Relaxed crystal structures

RbHoCl4 (P2/c), relaxed in r2SCAN:
{"group": "P2/c", "cell": {"a": 7.252, "b": 8.233, "c": 6.939, "beta": 91.74}, "sites": [["Rb", "2e", 0, 0.1688, 0.25], ["Ho", "2f", 0.5, 0.6476, 0.25], ["Cl", "4g", 0.2632, 0.1455, 0.635], ["Cl", "4g", 0.3042, 0.4094, 0.0618]]}

RbClO4 (I41/amd), relaxed in r2SCAN:
{"group": "I4_1/amd", "origin": 2, "cell": {"a": 5.335, "c": 13.797}, "sites": [["Rb", "4a", 0, 0.75, 0.125], ["Cl", "4b", 0, 0.25, 0.375], ["O", "16h", 0, 0.0271, 0.3151]]}

RbIO4 (I41/a), relaxed in r2SCAN:
{"group": "I4_1/a", "origin": 2, "cell": {"a": 5.954, "c": 12.901}, "sites": [["Rb", "4b", 0, 0.25, 0.625], ["I", "4a", 0, 0.25, 0.125], ["O", "16f", 0.1258, 0.039, 0.2024]]}

RbReO4 (I41/a), relaxed in r2SCAN:
{"group": "I4_1/a", "origin": 2, "cell": {"a": 5.893, "c": 13.01}, "sites": [["Rb", "4b", 0, 0.25, 0.625], ["Re", "4a", 0, 0.25, 0.125], ["O", "16f", 0.1172, 0.0392, 0.2011]]}

RbClO4 (P4/nbm), relaxed in r2SCAN:
{"group": "P4/nbm", "origin": 2, "cell": {"a": 6.716, "c": 4.574}, "sites": [["Rb", "2a", 0.25, 0.25, 0], ["Cl", "2d", 0.75, 0.25, 0.5], ["O", "8m", 0.6255, 0.3745, 0.683]]}

RbClO4 (Cmcm), relaxed in r2SCAN:
{"group": "Cmcm", "cell": {"a": 5.26, "b": 14.269, "c": 5.438}, "sites": [["Rb", "4c", 0, 0.376, 0.25], ["Cl", "4c", 0, 0.1184, 0.25], ["O", "8g", 0.2259, 0.0606, 0.25], ["O", "8f", 0, 0.1772, 0.032]]}

RbClO4 (P42/nmc), relaxed in r2SCAN:
{"group": "P4_2/nmc", "origin": 1, "cell": {"a": 5.341, "c": 7.36}, "sites": [["Rb", "2b", 0, 0, 0.5], ["Cl", "2a", 0, 0, 0], ["O", "8g", 0, 0.222, 0.1136]]}

RbClO4 (P21/m), relaxed in r2SCAN:
{"group": "P2_1/m", "cell": {"a": 5.157, "b": 5.571, "c": 7.486, "beta": 110.25}, "sites": [["Rb", "2e", 0.3559, 0.25, 0.7494], ["Cl", "2e", 0.1537, 0.25, 0.2282], ["O", "2e", 0.3836, 0.25, 0.1581], ["O", "2e", 0.8953, 0.25, 0.071], ["O", "4f", 0.1723, 0.0375, 0.3445]]}

RbClO4 (C2/m), relaxed in r2SCAN:
{"group": "C2/m", "cell": {"a": 14.757, "b": 5.364, "c": 5.301, "beta": 112.03}, "sites": [["Rb", "4i", 0.3759, 0, 0.6109], ["Cl", "4i", 0.8722, 0, 0.0943], ["O", "4i", 0.8275, 0, 0.7989], ["O", "4i", 0.7977, 0, 0.2097], ["O", "8j", 0.9319, 0.2216, 0.182]]}
